Relaxed structures: I41/amd Sn(100) on C2/m Ni3Sn4(001)

4 cells of Sn(100) on 3 of Ni3Sn4(001), with [001] along [1-10]; the film is strained by +2.4% and −3.4% in the plane and +0.9% along its normal. The learned potential PET-MAD placed the film on the substrate, for up to three pairs of terminations. DFT then relaxed up to 6 Å on each side of the interface, with the rest of the substrate held and the rest of the film rigid, and the same atoms of each slab alone.

The interface (Ni27Sn68), relaxed in r2SCAN+rVV10:
95
Lattice="2.0203 6.0676 0 -10.1015 6.0676 0 0 0 38.4" pbc="T T F"
Sn -2.021 2.15 6.923
Sn -8.082 8.218 6.923
Sn -4.041 8.218 6.923
Ni 0 0.564 7.01
Ni -6.061 6.631 7.01
Ni -2.021 6.631 7.01
Sn -8.083 5.04 7.382
Sn -4.042 5.04 7.382
Sn -0.002 5.04 7.382
Ni -4.042 2.737 8.432
Ni -0.001 2.737 8.432
Ni -6.062 8.804 8.432
Sn 0 0.365 9.457
Sn -6.061 6.432 9.457
Sn -2.02 6.432 9.457
Sn -2.021 3.193 9.98
Sn -8.082 9.261 9.98
Sn -4.041 9.261 9.98
Ni -8.081 4.867 10.147
Ni -4.04 4.867 10.147
Ni 0 4.867 10.147
Ni -6.061 5.277 11.781
Ni -2.02 5.277 11.781
Ni -8.081 11.344 11.781
Sn -8.081 6.983 11.896
Sn -4.041 6.983 11.896
Sn 0 6.983 11.896
Sn -4.041 3.708 12.528
Sn 0 3.708 12.528
Sn -6.061 9.775 12.528
Ni 0 1.363 13.469
Ni -6.061 7.43 13.469
Ni -2.02 7.43 13.469
Sn -6.061 5.085 14.41
Sn -2.02 5.085 14.41
Sn -8.081 11.153 14.41
Sn -2.02 1.81 15.042
Sn -8.081 7.878 15.042
Sn -4.041 7.878 15.042
Ni -4.041 3.517 15.157
Ni 0 3.517 15.157
Ni -6.061 9.584 15.157
Ni -6.08 3.924 16.81
Ni -2.03 3.956 16.788
Ni -8.061 9.985 16.791
Sn -8.068 5.602 16.93
Sn -4.071 5.597 16.918
Sn 0.011 5.595 16.902
Sn -0.015 2.361 17.459
Sn -2.042 8.438 17.474
Sn -6.052 8.45 17.62
Ni -2.016 6.043 18.44
Ni -6.069 6.048 18.529
Ni -10.093 6.064 18.469
Sn -2.06 3.749 19.502
Sn -8.145 9.81 19.459
Sn -6.041 3.746 19.612
Ni -0.078 2.149 19.928
Ni -2.002 8.157 19.932
Sn -0.004 6.535 19.979
Sn -8.109 6.602 20
Sn -4.024 6.564 19.98
Ni -6.102 8.234 20.232
Sn -0.407 2.672 22.41
Sn -7.456 9.174 22.428
Sn -1.936 7.939 22.477
Sn -2.891 4.766 22.572
Sn -6.023 4.405 22.703
Sn 0.364 5.636 22.715
Sn -5.01 7.432 22.657
Sn -8.674 5.988 22.779
Sn -0.693 2.389 25.483
Sn -2.755 5.11 25.544
Sn -1.731 8.137 25.51
Sn -7.275 9.664 25.542
Sn -6.239 3.834 25.602
Sn 0.299 5.364 25.619
Sn -8.307 6.71 25.596
Sn -5.257 6.843 25.605
Sn -2.958 4.625 28.547
Sn -8.514 6.142 28.547
Sn -1.948 7.659 28.547
Sn -7.504 9.176 28.547
Sn -0.454 2.872 28.552
Sn -6.01 4.389 28.552
Sn 0.556 5.906 28.552
Sn -5 7.423 28.552
Sn -0.668 2.457 31.508
Sn -6.223 3.974 31.508
Sn -2.752 5.073 31.492
Sn 0.343 5.491 31.508
Sn -8.308 6.59 31.492
Sn -5.213 7.008 31.508
Sn -1.742 8.107 31.492
Sn -7.298 9.624 31.492

The strained slab of I41/amd Sn(100) alone (Sn32), relaxed in r2SCAN+rVV10:
32
Lattice="2.0203 6.0676 0 -10.1015 6.0676 0 0 0 22.4" pbc="T T F"
Sn -0.527 2.717 6.744
Sn -6.08 4.238 6.746
Sn -2.938 4.779 6.738
Sn 0.484 5.752 6.746
Sn -8.495 6.293 6.739
Sn -5.07 7.273 6.745
Sn -1.927 7.813 6.737
Sn -7.486 9.327 6.738
Sn -0.662 2.483 9.687
Sn -6.218 4.001 9.688
Sn -2.797 5.009 9.681
Sn 0.347 5.517 9.689
Sn -8.352 6.525 9.681
Sn -5.207 7.036 9.688
Sn -1.787 8.042 9.68
Sn -7.343 9.56 9.68
Sn -0.472 2.868 12.675
Sn -6.028 4.385 12.675
Sn -2.976 4.621 12.67
Sn 0.538 5.902 12.675
Sn -8.532 6.138 12.67
Sn -5.018 7.419 12.675
Sn -1.966 7.655 12.67
Sn -7.522 9.172 12.67
Sn -0.685 2.453 15.63
Sn -6.241 3.97 15.63
Sn -2.77 5.069 15.616
Sn 0.325 5.487 15.63
Sn -8.326 6.586 15.616
Sn -5.231 7.004 15.63
Sn -1.76 8.103 15.616
Sn -7.316 9.619 15.616
